Relaxed point defects in Ba4VN4 (P-1)

Each is one defect in a periodic cell, named by the atoms that it adds and removes. Nearby atoms may have rearranged, and its site needn't be the most stable one. Unless it was free, the lattice is the bulk crystal's, which may come from another functional.

V in place of one Ba atom (Ba23N24V7, charge +2, atomic moments summing to 1 μB), loosely relaxed in r2SCAN:
54
Lattice="-4.1962 2.8031 9.1228 -9.173 -6.7069 0.015 6.6316 -3.9749 9.1525" pbc="T T T"
Ba -7.472 -5.4 0.321
N -0.179 -0.078 1.993
Ba -2.628 -1.058 3.161
N -5.238 -2.224 3.685
N 1.527 -1.889 3.683
V -6.782 -3.205 3.789
Ba -0.224 -3.86 4.048
Ba -8.863 -6.653 5.012
N -7.862 -2.5 5.095
N -1.614 -2.055 5.41
Ba -4.153 -3.086 6.012
Ba 2.555 -2.878 6.018
V -7.521 -2.549 7.039
N 0.034 -3.941 7.071
V -0.968 -2.428 7.096
V -3.46 -9.104 7.188
N -6.511 -3.924 7.477
N -6.661 -1.029 7.525
N 0 -0.983 7.706
Ba -2.767 0.29 7.714
N -2.458 -7.699 7.804
Ba -5.273 -6.428 7.939
N -9.089 -2.559 7.995
N -2.421 -2.636 8.21
N 4.261 -2.612 8.282
Ba -1.71 -5.227 8.885
Ba -8.426 -5.257 8.957
Ba -4.945 -2.655 9.408
Ba 1.678 -2.684 9.373
N 2.115 -5.544 9.97
N -10.973 -5.198 10.06
N -4.27 -5.23 10.158
Ba -8.071 -1.527 10.35
N -6.701 -6.847 10.531
Ba -1.449 -1.402 10.461
N -4.189 -0.187 10.493
Ba -3.873 -8.184 10.654
V 0.757 -5.487 11.142
V -3.289 1.272 11.104
V -5.763 -5.422 11.202
N -0.741 -6.845 11.272
N -6.778 -3.904 11.288
N 0.038 -3.877 11.296
Ba -2.597 -4.953 12.302
Ba -9.422 -4.608 12.391
N -5.158 -5.88 12.886
Ba -7.129 -7.712 13.155
Ba 0.4 -4.033 14.218
Ba -6.408 -3.994 14.252
N -8.3 -5.829 14.632
Ba -4.192 -7.06 15.081
N -6.661 -7.825 16.255
Ba -2.729 -3.624 16.649
Ba 0.761 -2.426 17.986

V in place of one N atom (Ba24N23V7, charge +2, atomic moments summing to 1.5 μB), loosely relaxed in r2SCAN:
54
Lattice="-4.1962 2.8031 9.1228 -9.173 -6.7069 0.015 6.6316 -3.9749 9.1525" pbc="T T T"
Ba -7.497 -5.42 0.267
Ba -4.291 -4.671 1.68
N -0.068 -0.089 1.986
Ba -2.559 -1.078 3.157
N 1.559 -1.99 3.708
N -5.208 -1.952 3.773
Ba -0.343 -3.835 3.977
Ba -7.028 -3.764 4.492
Ba 0.335 -0.13 5.017
N -1.581 -1.89 5.476
Ba -3.987 -3.033 6.02
Ba 2.568 -3.088 6.147
N -0.125 -4.044 6.837
V -0.918 -2.445 7.09
V -3.352 -9.067 7.161
N -6.664 -3.604 7.211
V -7.865 -2.263 7.341
N -2.366 -7.582 7.628
N 0.222 -1.118 7.665
Ba -2.544 0.258 7.815
Ba -5.19 -6.462 7.883
N -9.316 -2.818 8.193
N -2.359 -2.569 8.231
N -4.774 -9.241 8.307
N -7.184 -0.747 8.289
Ba -8.338 -5.268 8.912
Ba -1.691 -5.138 8.942
V 2.616 -6.211 9.124
Ba 1.722 -2.654 9.415
Ba -5.075 -2.573 9.419
N 0.925 -6.272 9.739
N -10.837 -5.205 10.125
N -4.298 -5.244 10.103
N -4.004 -0.189 10.413
N -6.672 -6.963 10.545
Ba -1.472 -1.49 10.599
Ba -3.961 -8.21 10.716
V -3.176 1.252 11.121
V -5.774 -5.484 11.159
N -6.833 -4.006 11.159
V 0.75 -5.372 11.371
N -0.087 -3.825 11.43
Ba -2.693 -4.88 12.346
Ba -9.321 -5.043 12.365
N -5.205 -5.876 12.865
Ba 2.135 -1.13 13.139
Ba -6.562 -3.973 14.1
Ba 0.191 -3.971 14.432
N -8.257 -6.016 14.626
N -1.749 -5.749 14.819
Ba -4.169 -7.195 15.035
Ba -3.572 -3.853 16.042
N -6.5 -7.762 16.337
Ba 1.115 -2.305 18.012

V in place of one N atom (Ba24N23V7, charge -2, atomic moments summing to 2.3 μB), relaxed in r2SCAN:
54
Lattice="-4.1962 2.8031 9.1228 -9.173 -6.7069 0.015 6.6316 -3.9749 9.1525" pbc="T T T"
Ba -7.441 -5.42 0.256
N 0.024 -0.019 1.865
V -4.351 -1.376 2.809
N 1.547 -1.921 3.72
Ba -1.845 -0.137 3.673
Ba -0.415 -3.758 4.083
Ba -7.158 -4.006 4.17
Ba -8.399 -6.886 5.594
N -1.398 -1.848 5.574
Ba 2.655 -3.198 5.896
Ba -4.03 -2.811 5.978
N -6.635 -3.956 7.084
N 0.104 -3.883 7.114
V -7.553 -2.382 7.133
V -3.506 -9.292 7.186
V -0.899 -2.386 7.226
N -6.492 -0.989 7.658
N -2.617 -7.835 7.81
Ba -5.308 -6.494 7.779
Ba -2.819 0.341 7.784
N 0.046 -1.013 7.981
N 4.152 -2.768 8.198
N -2.456 -2.621 8.183
N -9.024 -2.48 8.244
Ba -1.887 -5.268 8.607
Ba -8.404 -5.183 8.906
Ba -5.969 1.484 9.13
Ba -4.949 -2.689 9.356
Ba 1.678 -2.746 9.491
N -4.355 -5.326 9.988
N 2.122 -5.639 10.112
N -10.889 -5.265 10.088
Ba -3.841 -8.137 10.463
N -6.826 -6.865 10.525
Ba -8.005 -1.567 10.547
Ba -1.468 -1.49 10.496
N -4.115 -0.194 10.507
N -0.986 -7.015 10.892
V 0.209 -5.671 10.851
N -0.491 -4.062 10.922
V -5.805 -5.501 11.114
V -3.196 1.263 11.127
N -6.765 -3.95 11.195
Ba -9.207 -5.13 12.254
Ba -2.734 -4.948 12.282
N -5.205 -5.954 12.782
Ba 2.303 -1.232 13.229
Ba 0.14 -3.983 14.135
Ba -6.5 -4.105 14.222
N -8.24 -6.094 14.608
N -1.55 -5.952 14.62
Ba -4.112 -6.79 15.213
N -6.637 -7.967 16.311
Ba -2.651 -3.563 16.696

V in place of one N atom (Ba24N23V7, charge -4), loosely relaxed in r2SCAN:
54
Lattice="-4.1962 2.8031 9.1228 -9.173 -6.7069 0.015 6.6316 -3.9749 9.1525" pbc="T T T"
Ba -7.468 -5.385 0.331
Ba -4.212 -4.314 1.515
N -0.012 -0.023 2.026
Ba -2.696 -1.274 3.125
N 1.584 -1.939 3.705
N -5.298 -1.838 3.846
Ba -0.259 -3.85 4.082
Ba -7.002 -3.886 4.187
Ba 0.203 -0.068 5.049
N -1.576 -1.981 5.481
Ba -4.19 -2.857 6.107
Ba 2.624 -2.842 6.127
N -0.025 -3.968 7.012
V -3.307 -9.115 7.071
N -6.696 -3.992 7.075
V -0.975 -2.422 7.14
V -7.581 -2.398 7.164
N -2.199 -7.725 7.52
N -6.393 -1.094 7.594
N 0.046 -1.017 7.727
Ba -5.233 -6.448 7.785
Ba -2.715 0.308 7.78
N -4.745 -9.171 8.162
N -2.432 -2.598 8.255
N -9.065 -2.516 8.262
Ba -1.716 -5.258 8.879
Ba -8.387 -5.213 8.883
Ba 1.605 -2.771 9.383
Ba -5.053 -2.591 9.508
N -4.318 -5.337 10.006
N -10.911 -5.211 10.048
V 2.759 -5.169 10.024
N -6.792 -6.943 10.537
Ba -1.46 -1.482 10.549
N -4.083 -0.184 10.512
Ba -4.103 -8.432 10.682
N -0.244 -6.902 10.718
V -5.787 -5.529 11.101
V -3.198 1.271 11.13
N -6.758 -3.997 11.164
N -0.323 -3.907 11.231
V 0.662 -5.426 11.324
Ba -2.639 -5.139 12.261
Ba -9.25 -4.975 12.265
N -5.191 -5.958 12.775
Ba 2.257 -1.199 13.166
Ba -6.378 -3.973 14.108
Ba 0.131 -3.941 14.303
N -8.174 -5.976 14.525
N -1.606 -5.91 14.674
Ba -4.154 -6.795 15.25
N -6.555 -7.902 16.191
Ba -2.94 -3.636 16.51
Ba 0.904 -2.347 17.926

V in place of one N atom (Ba24N23V7, charge +3, atomic moments summing to 2 μB), loosely relaxed in r2SCAN:
54
Lattice="-4.1962 2.8031 9.1228 -9.173 -6.7069 0.015 6.6316 -3.9749 9.1525" pbc="T T T"
Ba -7.498 -5.467 0.286
Ba -4.252 -4.625 1.687
N -0.044 -0.122 2.045
Ba -2.608 -0.904 3.221
N 1.588 -2.076 3.704
N -5.266 -1.995 3.76
Ba -0.367 -3.872 3.952
Ba -7.073 -3.772 4.502
Ba 0.381 -0.184 5.018
N -1.551 -1.942 5.413
Ba -3.987 -3.009 6.016
Ba 2.553 -3.092 6.163
N -0.137 -4.097 6.788
V -0.901 -2.485 7.047
V -3.353 -9.073 7.188
N -6.67 -3.569 7.204
V -7.895 -2.254 7.333
N 0.272 -1.193 7.637
N -2.398 -7.567 7.656
Ba -2.504 0.256 7.755
Ba -5.18 -6.454 7.866
N -9.329 -2.827 8.197
N -2.336 -2.578 8.19
N -4.779 -9.248 8.333
N -7.245 -0.712 8.274
Ba -8.323 -5.263 8.896
Ba -1.721 -5.134 8.938
Ba -5.5 1.636 8.878
V 2.559 -6.163 9.076
Ba -5.08 -2.573 9.388
Ba 1.76 -2.615 9.443
N 0.89 -6.24 9.725
N -10.824 -5.235 10.132
N -4.275 -5.218 10.126
N -3.982 -0.225 10.403
Ba -1.441 -1.478 10.517
N -6.643 -6.947 10.57
Ba -3.911 -8.172 10.658
V -3.155 1.207 11.131
V -5.75 -5.46 11.178
N -6.81 -3.984 11.161
V 0.699 -5.378 11.379
N -0.026 -3.772 11.498
Ba -9.32 -5.037 12.369
Ba -2.707 -4.776 12.362
N -5.169 -5.832 12.893
Ba 2.171 -1.127 13.175
Ba -6.62 -3.971 14.129
Ba 0.166 -3.974 14.438
N -8.25 -6.052 14.635
N -1.809 -5.756 14.81
Ba -4.18 -7.232 15.028
Ba -3.651 -3.904 16.059
N -6.472 -7.735 16.377

V in place of one N atom (Ba24N23V7, charge +1, atomic moments summing to 0.6 μB), loosely relaxed in r2SCAN:
54
Lattice="-4.1962 2.8031 9.1228 -9.173 -6.7069 0.015 6.6316 -3.9749 9.1525" pbc="T T T"
Ba -7.485 -5.412 0.275
Ba -4.253 -4.654 1.713
N -0.07 -0.084 1.993
Ba -2.583 -0.986 3.191
N 1.55 -2.003 3.686
N -5.221 -1.976 3.771
Ba -0.375 -3.811 3.966
Ba -7.056 -3.789 4.495
Ba 0.353 -0.141 5.05
N -1.596 -1.876 5.479
Ba -3.993 -3.045 6.043
Ba 2.568 -3.059 6.167
N -0.153 -4.034 6.816
V -0.931 -2.434 7.091
V -3.354 -9.065 7.18
N -6.66 -3.631 7.212
V -7.867 -2.292 7.339
N -2.361 -7.583 7.637
N 0.237 -1.136 7.677
Ba -2.557 0.295 7.78
Ba -5.191 -6.471 7.878
N -9.325 -2.845 8.175
N -2.361 -2.567 8.243
N -4.774 -9.219 8.329
N -7.204 -0.794 8.298
Ba -8.342 -5.277 8.898
Ba -1.685 -5.156 8.923
V 2.603 -6.24 9.112
Ba 1.739 -2.682 9.425
Ba -5.08 -2.566 9.416
N 0.928 -6.332 9.742
N -10.83 -5.207 10.12
N -4.282 -5.239 10.096
N -3.99 -0.19 10.382
N -6.659 -6.958 10.539
Ba -1.469 -1.467 10.579
Ba -3.932 -8.215 10.717
V -5.759 -5.48 11.15
V -3.179 1.251 11.103
N -6.822 -4.008 11.163
V 0.725 -5.414 11.37
N -0.092 -3.853 11.403
Ba -2.68 -4.85 12.334
Ba -9.337 -5.02 12.384
N -5.188 -5.869 12.853
Ba 2.132 -1.112 13.133
Ba -6.548 -3.973 14.128
Ba 0.215 -3.974 14.443
N -8.252 -6.004 14.641
N -1.738 -5.754 14.812
Ba -4.202 -7.167 15.042
Ba -3.475 -3.796 16.016
N -6.508 -7.764 16.357
Ba 1.043 -2.32 17.995

V in place of one N atom (Ba24N23V7, charge -1, atomic moments summing to 3.3 μB), loosely relaxed in r2SCAN:
54
Lattice="-4.1962 2.8031 9.1228 -9.173 -6.7069 0.015 6.6316 -3.9749 9.1525" pbc="T T T"
Ba -1.813 -1.319 0.048
Ba -7.453 -5.423 0.25
N -0.013 -0.008 1.862
V -4.231 -1.325 2.851
N 1.534 -1.888 3.743
Ba -1.767 -0.007 3.761
Ba -0.439 -3.727 4.08
Ba -7.192 -4.033 4.178
N -1.398 -1.801 5.59
Ba -8.328 -6.92 5.69
Ba 2.652 -3.229 5.883
Ba -4.029 -2.809 5.96
N -6.64 -3.963 7.078
N 0.097 -3.877 7.099
V -7.557 -2.39 7.136
V -3.508 -9.317 7.16
V -0.927 -2.387 7.237
Ba -5.283 -6.48 7.745
N -6.509 -0.983 7.661
N -2.617 -7.856 7.788
Ba -2.85 0.342 7.843
N -0.002 -1.035 8.047
N 4.148 -2.792 8.169
N -2.489 -2.647 8.172
N -9.036 -2.485 8.236
Ba -1.878 -5.269 8.6
Ba -8.405 -5.192 8.924
Ba -4.967 -2.676 9.372
Ba 1.672 -2.743 9.464
N -4.332 -5.32 9.977
N 1.979 -5.702 10.08
N -10.897 -5.224 10.114
Ba -3.873 -8.153 10.415
N -6.78 -6.883 10.495
Ba -1.487 -1.485 10.489
N -4.1 -0.168 10.501
Ba -8.057 -1.569 10.558
V 0.263 -5.661 10.846
N -0.909 -7.015 10.884
N -0.476 -4.07 10.923
V -5.783 -5.508 11.1
V -3.205 1.29 11.143
N -6.764 -3.971 11.185
Ba -9.217 -5.081 12.265
Ba -2.709 -4.967 12.255
N -5.177 -5.963 12.77
Ba 2.299 -1.232 13.186
Ba -6.477 -4.119 14.211
Ba 0.173 -3.973 14.188
N -8.246 -6.109 14.583
N -1.538 -5.943 14.617
Ba -4.114 -6.805 15.209
N 2.536 -1.285 16.243
Ba -2.667 -3.619 16.656

N in place of one Ba atom (Ba23N25V6, charge +1, atomic moments summing to 0.9 μB), loosely relaxed in r2SCAN:
54
Lattice="-4.1962 2.8031 9.1228 -9.173 -6.7069 0.015 6.6316 -3.9749 9.1525" pbc="T T T"
Ba -7.488 -5.312 0.275
N -0.222 0.039 2.073
Ba -2.565 -0.992 3.134
Ba -5.344 -6.947 3.377
N -5.01 -2.831 3.352
N -4.947 -4.113 3.648
N 1.448 -1.708 3.834
Ba -0.301 -3.758 4.172
Ba -8.944 -6.545 5.173
N -1.699 -1.887 5.485
Ba -4.398 -2.996 6.016
Ba 2.527 -2.9 6.009
V -3.539 -9.056 7.123
N -0.049 -3.812 7.083
V -7.622 -2.534 7.149
V -1.066 -2.306 7.165
N -6.621 -4.044 7.383
N -6.593 -1.086 7.642
N -2.582 -7.669 7.79
N -0.107 -0.859 7.771
Ba -2.809 0.351 7.856
Ba -5.374 -6.4 7.96
N -9.137 -2.601 8.199
N 4.177 -2.615 8.198
N -2.487 -2.513 8.315
Ba -1.772 -5.183 8.82
Ba -8.454 -5.219 9.13
Ba 1.574 -2.731 9.423
Ba -4.974 -2.691 9.483
N 0.024 -6.782 9.999
N 2.446 -5.325 9.992
N -4.297 -5.284 10.178
N -11.024 -5.141 10.195
Ba -7.98 -1.439 10.353
Ba -4.046 -8.251 10.491
N -6.663 -6.957 10.576
Ba -1.522 -1.374 10.594
N -4.253 -0.102 10.658
V 0.976 -5.703 10.99
V -5.765 -5.499 11.249
V -3.336 1.379 11.229
N 0.056 -4.156 11.346
N -6.82 -4.016 11.337
Ba -2.474 -5.274 12.252
N -5.161 -5.915 12.94
Ba 1.975 -0.993 13.222
Ba 0.151 -4.217 14.185
Ba -6.405 -3.997 14.188
N -1.586 -6.121 14.623
N -8.376 -5.724 14.574
Ba -4.124 -7.008 15.147
N -6.723 -7.77 16.152
Ba -2.748 -3.688 16.803
Ba 0.744 -2.427 17.937

N in place of one Ba atom (Ba23N25V6, charge -1), loosely relaxed in r2SCAN:
54
Lattice="-4.1962 2.8031 9.1228 -9.173 -6.7069 0.015 6.6316 -3.9749 9.1525" pbc="T T T"
Ba -7.372 -5.423 0.416
N -0.039 -0.152 1.979
Ba -2.636 -1.098 3.384
N 1.68 -2.063 3.583
N -5.14 -1.583 3.784
Ba -6.335 -3.734 4.47
Ba -8.784 -6.789 4.943
N -1.23 -2.082 5.328
Ba 2.602 -2.795 6.037
N 0.184 -4.025 7.009
V -0.797 -2.485 7.045
V -3.369 -9.229 7.132
N -6.66 -3.905 7.272
V -7.647 -2.415 7.279
N -2.249 -7.867 7.649
N 0.254 -1.084 7.615
Ba -2.742 0.198 7.659
Ba -5.135 -6.425 7.81
Ba 1.328 -6.411 7.854
N -6.712 -1.001 7.943
N -2.211 -2.619 8.204
N 4.341 -2.585 8.246
N -9.097 -2.653 8.349
Ba -8.355 -5.297 8.843
Ba -1.639 -5.211 8.857
Ba -4.811 -2.74 9.075
Ba 1.749 -2.676 9.394
N -10.93 -5.334 9.946
N -4.184 -5.341 10.03
N 2.426 -5.285 10.192
Ba -1.378 -1.536 10.412
N -6.671 -6.871 10.509
Ba -7.96 -1.454 10.468
N -4.131 -0.301 10.458
Ba -3.9 -8.285 10.593
N -0.04 -6.908 10.807
N -0.16 -3.922 11.042
V -3.2 1.153 11.041
V -5.672 -5.457 11.124
V 0.912 -5.397 11.224
N -6.636 -3.924 11.207
Ba -2.418 -5.218 12.232
Ba -9.188 -5.107 12.168
N -5.116 -5.926 12.806
Ba -6.918 -7.846 13.14
Ba -4.311 -1.173 13.149
Ba -6.38 -4.046 14.178
Ba 0.265 -3.953 14.498
N -1.515 -6.078 14.591
N -8.19 -5.962 14.581
N -2.268 -4.909 14.884
Ba -4.179 -6.869 15.218
N 2.451 -1.322 16.16
Ba 0.766 -2.462 18.159

N in place of one Ba atom (Ba23N25V6, charge -3), loosely relaxed in r2SCAN:
54
Lattice="-4.1962 2.8031 9.1228 -9.173 -6.7069 0.015 6.6316 -3.9749 9.1525" pbc="T T T"
Ba -7.388 -5.353 0.313
N 0.034 -0.064 1.941
Ba -2.553 -0.936 3.442
N 1.71 -1.977 3.557
N -5.083 -1.573 3.761
Ba -0.147 -3.857 3.993
Ba -6.264 -3.689 4.492
Ba -8.792 -6.636 4.926
N -1.187 -1.975 5.426
Ba 2.59 -2.744 6.034
V -0.726 -2.382 7.122
V -3.358 -9.132 7.184
N -6.613 -3.86 7.242
N 0.236 -3.935 7.156
V -7.625 -2.361 7.234
Ba -2.609 0.294 7.517
N -2.292 -7.712 7.664
N 0.338 -0.973 7.668
Ba 1.453 -6.378 7.856
N -6.727 -0.893 7.879
Ba -5.061 -6.449 7.96
N -4.831 -9.232 8.29
N -9.087 -2.579 8.294
N -2.156 -2.479 8.276
Ba -8.263 -5.21 8.885
Ba -1.602 -5.137 8.913
Ba -4.781 -2.655 9.058
Ba 1.811 -2.59 9.441
N -10.866 -5.276 9.918
N -4.121 -5.211 10.12
N 2.454 -5.212 10.127
N -4.117 -0.209 10.449
Ba -7.945 -1.403 10.483
Ba -1.336 -1.434 10.496
N -6.595 -6.796 10.611
N 0.03 -6.828 10.677
Ba -3.869 -8.29 11.042
V -3.145 1.233 11.014
N -0.074 -3.86 11.076
V -5.616 -5.345 11.188
V 0.971 -5.345 11.198
N -6.615 -3.832 11.156
Ba -9.137 -5.052 12.192
Ba -2.403 -4.989 12.328
N -5.033 -5.717 12.88
Ba -6.836 -7.841 13.25
N -4.512 -9.195 13.595
Ba -6.418 -3.924 14.256
Ba 0.282 -3.968 14.453
N -8.178 -5.922 14.621
N -1.505 -5.958 14.671
Ba -4.111 -6.983 15.101
N -6.649 -7.901 16.29
Ba 0.819 -2.374 18.163

N in place of one Ba atom (Ba23N25V6, charge -5), relaxed in r2SCAN:
54
Lattice="-4.1962 2.8031 9.1228 -9.173 -6.7069 0.015 6.6316 -3.9749 9.1525" pbc="T T T"
Ba -7.524 -5.155 0.577
Ba -3.846 -4.163 1.517
N -0.191 -0.197 1.832
Ba -2.322 -0.983 3.467
N 1.58 -1.779 3.644
N -4.903 -1.726 3.672
Ba -8.159 -5.511 4.393
N -1.786 -2.609 5.425
Ba -4.428 -3.189 5.757
Ba 2.443 -2.54 6.034
V -3.482 -9.102 7.108
V -1.111 -2.658 7.121
N 0.078 -4.033 7.232
V -7.601 -2.435 7.321
N -6.603 -3.98 7.373
N -2.325 -7.76 7.61
Ba -2.771 0.2 7.705
Ba 1.628 -6.309 7.833
N -0.304 -1.132 7.789
Ba -5.106 -6.347 7.906
N -6.591 -0.991 7.851
N -4.969 -9.165 8.169
N -2.548 -2.908 8.234
N -9.025 -2.59 8.455
Ba -8.489 -5.334 8.766
Ba -1.647 -5.39 9.046
Ba -4.979 -2.742 9.424
Ba 1.648 -2.558 9.356
N -10.986 -5.297 9.963
N 0.509 -6.65 10.155
N -4.339 -5.399 10.175
N 2.714 -4.877 10.203
Ba -1.485 -1.609 10.434
N -4.113 -0.336 10.584
N -7.002 -6.729 10.69
Ba -4.31 -8.465 10.878
V 1.179 -5.288 11.128
N 0 -3.885 11.14
V -3.258 1.219 11.067
V -5.791 -5.453 11.283
N -6.593 -3.828 11.431
N -2.096 -7.926 11.769
Ba -9.186 -4.984 12.131
Ba -2.393 -5.574 12.316
N -5.213 -5.979 12.938
Ba -4.246 -1.156 13.188
Ba 2.055 -1.149 13.292
Ba -6.372 -3.928 14.236
Ba 0.123 -4.145 14.257
N -8.298 -5.845 14.557
N -1.661 -5.975 14.862
Ba -4.225 -6.77 15.412
N 2.35 -1.185 16.099
Ba 0.812 -2.384 18.045

N in place of one Ba atom (Ba23N25V6, charge +2, atomic moments summing to 0.2 μB), loosely relaxed in r2SCAN:
54
Lattice="-4.1962 2.8031 9.1228 -9.173 -6.7069 0.015 6.6316 -3.9749 9.1525" pbc="T T T"
Ba -7.45 -5.331 0.34
Ba -4.044 -4.194 1.53
N -0.067 0 1.989
Ba -2.528 -0.947 3.121
N -5.029 -1.752 3.622
N 1.568 -1.855 3.714
Ba -0.229 -3.852 4.044
N -8.375 -3.592 4.786
Ba -8.858 -6.528 4.952
N -1.658 -2.079 5.341
N -7.956 -2.571 5.354
Ba -4.321 -3.023 5.837
Ba 2.51 -2.915 6.017
N 0.017 -3.9 7.01
V -1.002 -2.383 7.019
V -3.47 -9.171 7.091
V -7.498 -2.491 7.29
N -6.473 -3.892 7.575
N -6.609 -0.963 7.562
N -0.008 -0.928 7.589
N -2.451 -7.785 7.707
Ba -2.782 0.291 7.764
Ba -5.219 -6.381 7.91
Ba 1.43 -6.397 7.882
N -2.449 -2.559 8.148
N 4.24 -2.621 8.173
N -9.057 -2.523 8.221
Ba -1.716 -5.182 8.776
Ba -8.408 -5.28 8.979
Ba 1.641 -2.619 9.335
Ba -4.933 -2.665 9.482
N 2.432 -5.197 10.029
N -10.944 -5.23 10.064
N -4.216 -5.302 10.153
N 0.056 -6.776 10.309
Ba -3.999 -8.32 10.492
Ba -1.485 -1.518 10.452
N -4.2 -0.137 10.54
N -6.667 -6.883 10.559
V 0.947 -5.395 11.099
V -3.243 1.302 11.125
V -5.694 -5.47 11.229
N -0.112 -3.902 11.166
N -6.686 -3.953 11.359
Ba -2.383 -5.478 12.127
Ba -9.318 -4.737 12.33
N -5.081 -5.959 12.904
Ba 2.136 -1.095 13.13
Ba 0.204 -4.063 14.114
Ba -6.335 -4.032 14.23
N -8.283 -5.927 14.525
Ba -4.232 -7.003 15.228
N -6.703 -7.913 16.11
Ba 0.766 -2.461 17.986

N in place of one V atom (Ba24N25V5, charge +2), loosely relaxed in r2SCAN:
54
Lattice="-4.1962 2.8031 9.1228 -9.173 -6.7069 0.015 6.6316 -3.9749 9.1525" pbc="T T T"
N -0.117 0.089 1.927
Ba -2.768 -1.635 3.222
N 1.518 -1.683 3.739
N -4.169 -3.959 3.843
Ba -6.743 -3.916 3.841
Ba -0.163 -3.848 4.188
Ba 0.069 -0.008 5.13
N -1.605 -1.965 5.635
Ba 2.578 -3.031 5.882
Ba -4.113 -3.124 6.285
N -6.759 -4.197 6.73
V -7.579 -2.58 6.877
V -3.502 -9.026 7.122
N 0.016 -3.993 7.157
V -0.904 -2.416 7.276
N -6.441 -1.256 7.497
N -2.536 -7.596 7.713
Ba -5.392 -6.472 7.841
N 0.169 -1.027 7.77
Ba -2.782 0.229 7.832
N -9.101 -2.657 7.898
N 4.207 -2.579 8.21
N -2.286 -2.575 8.495
Ba -1.727 -5.285 8.913
Ba -8.416 -5.239 8.896
Ba -0.845 -9.341 9.241
Ba 1.691 -2.752 9.397
Ba -4.912 -2.578 9.513
N 2.311 -5.559 9.767
N -4.329 -5.252 10.044
N 0.358 -6.756 10.14
N -10.936 -5.132 10.114
N 1.065 -5.63 10.222
Ba -8.046 -1.549 10.24
Ba -4.058 -8.243 10.597
N -6.703 -6.943 10.572
N -4.195 -0.077 10.601
Ba -1.471 -1.208 10.791
V -5.782 -5.447 11.13
N -6.838 -3.996 11.068
V -3.279 1.422 11.153
Ba -2.649 -4.774 12.319
Ba -9.356 -4.499 12.352
N -5.151 -5.704 12.871
Ba -7.083 -7.661 13.201
N -1.82 -2.492 13.474
Ba -6.551 -3.817 14.13
N -1.461 -6.025 14.339
Ba 0.244 -3.963 14.286
N -8.326 -5.744 14.564
Ba -4.147 -7.032 14.981
N -6.684 -7.731 16.217
Ba -2.757 -3.688 16.421
Ba 0.775 -2.333 18.042

N in place of one V atom (Ba24N25V5, charge -2, atomic moments summing to 0.7 μB), loosely relaxed in r2SCAN:
54
Lattice="-4.1962 2.8031 9.1228 -9.173 -6.7069 0.015 6.6316 -3.9749 9.1525" pbc="T T T"
Ba -7.463 -5.363 0.255
N -0.157 -0.074 1.901
Ba -2.744 -1.134 3.232
N 1.553 -1.862 3.615
Ba -6.65 -3.271 3.82
Ba -0.195 -3.928 4.03
N -4.894 -1.551 4.42
Ba -8.841 -6.721 5.023
N -1.45 -2.048 5.478
Ba 2.593 -3.214 5.737
Ba -4.008 -3.189 6.096
N -6.636 -4.055 7.029
V -3.548 -9.235 7.149
N 0.132 -4.01 7.088
V -7.6 -2.516 7.102
V -0.825 -2.458 7.14
N 0.227 -1.047 7.645
Ba -2.754 0.206 7.703
N -2.614 -7.81 7.815
Ba -5.374 -6.567 7.783
N -6.64 -1.147 7.875
N -9.096 -2.709 8.146
N 4.125 -2.756 8.165
N -2.269 -2.624 8.302
Ba -1.714 -5.359 8.898
Ba -8.423 -5.296 8.854
Ba 1.678 -2.804 9.326
Ba -4.898 -2.721 9.402
N 2.364 -5.5 9.882
N 0.443 -6.783 10.01
N -4.338 -5.373 10.019
N -10.97 -5.21 9.991
N 1.054 -5.59 10.071
Ba -8.024 -1.54 10.302
N -6.814 -6.983 10.511
N -4.15 -0.221 10.475
Ba -4.056 -8.293 10.623
Ba -1.435 -1.313 10.672
V -5.822 -5.544 11.087
N -6.798 -4.018 11.09
V -3.275 1.283 11.059
Ba -9.321 -4.787 12.268
Ba -2.779 -4.746 12.48
N -5.267 -5.955 12.789
N -1.592 -2.433 13.068
Ba 2.071 -1.127 13.144
Ba -6.461 -4.113 14.228
N -8.317 -5.945 14.586
N -1.594 -5.882 14.643
Ba 0.306 -3.835 14.604
Ba -4.155 -6.964 15.126
N 2.412 -1.266 16.186
Ba -2.684 -3.693 16.484
Ba 0.748 -2.477 18.109

N in place of one V atom (Ba24N25V5, charge -4), loosely relaxed in r2SCAN:
54
Lattice="-4.1962 2.8031 9.1228 -9.173 -6.7069 0.015 6.6316 -3.9749 9.1525" pbc="T T T"
Ba -7.464 -5.449 0.149
N -0.133 -0.046 2.008
Ba -2.666 -0.866 3.366
N 1.513 -1.916 3.686
Ba -0.478 -3.75 4.048
Ba -8.662 -6.575 5.01
N -4.456 -0.761 5.146
N -1.439 -1.805 5.525
Ba -4.084 -3.063 6.089
Ba 2.366 -2.94 6.168
N -0.109 -4.044 6.947
V -7.584 -2.554 7.071
V -0.849 -2.395 7.134
V -3.582 -9.305 7.163
N -6.538 -4.041 7.232
Ba -2.952 0.187 7.262
N 0.465 -1.206 7.628
N -2.671 -7.823 7.758
Ba -5.4 -6.584 7.899
N -6.773 -1.166 7.926
N -9.137 -2.851 8.004
N 4.154 -2.805 8.259
N -2.32 -2.545 8.273
Ba -8.458 -5.359 8.883
Ba -1.709 -5.332 8.86
Ba -5.955 1.409 9.048
Ba -4.986 -2.744 9.431
Ba 1.413 -3.044 9.689
N 0.297 -7.039 9.861
N 0.889 -5.757 9.888
N 2.277 -5.666 9.992
N -4.327 -5.377 10.08
N -10.922 -5.204 10.132
Ba -8.172 -1.667 10.27
N -6.723 -7.082 10.533
Ba -3.962 -8.306 10.583
Ba -1.542 -1.36 10.577
N -4.224 -0.193 10.552
V -5.83 -5.608 11.136
N -6.878 -4.129 11.089
V -3.28 1.277 11.113
N -0.339 -3.381 11.952
Ba -9.358 -4.855 12.351
Ba -2.751 -4.698 12.38
Ba 0.376 -6.092 12.465
N -5.27 -5.952 12.836
Ba 2.082 -1.291 13.165
Ba -6.511 -4.151 14.249
N -8.394 -6.113 14.594
N -1.519 -5.896 14.563
Ba 0.087 -3.569 14.725
Ba -4.076 -6.993 14.991
N 2.423 -1.3 16.22
Ba -2.797 -3.799 16.579
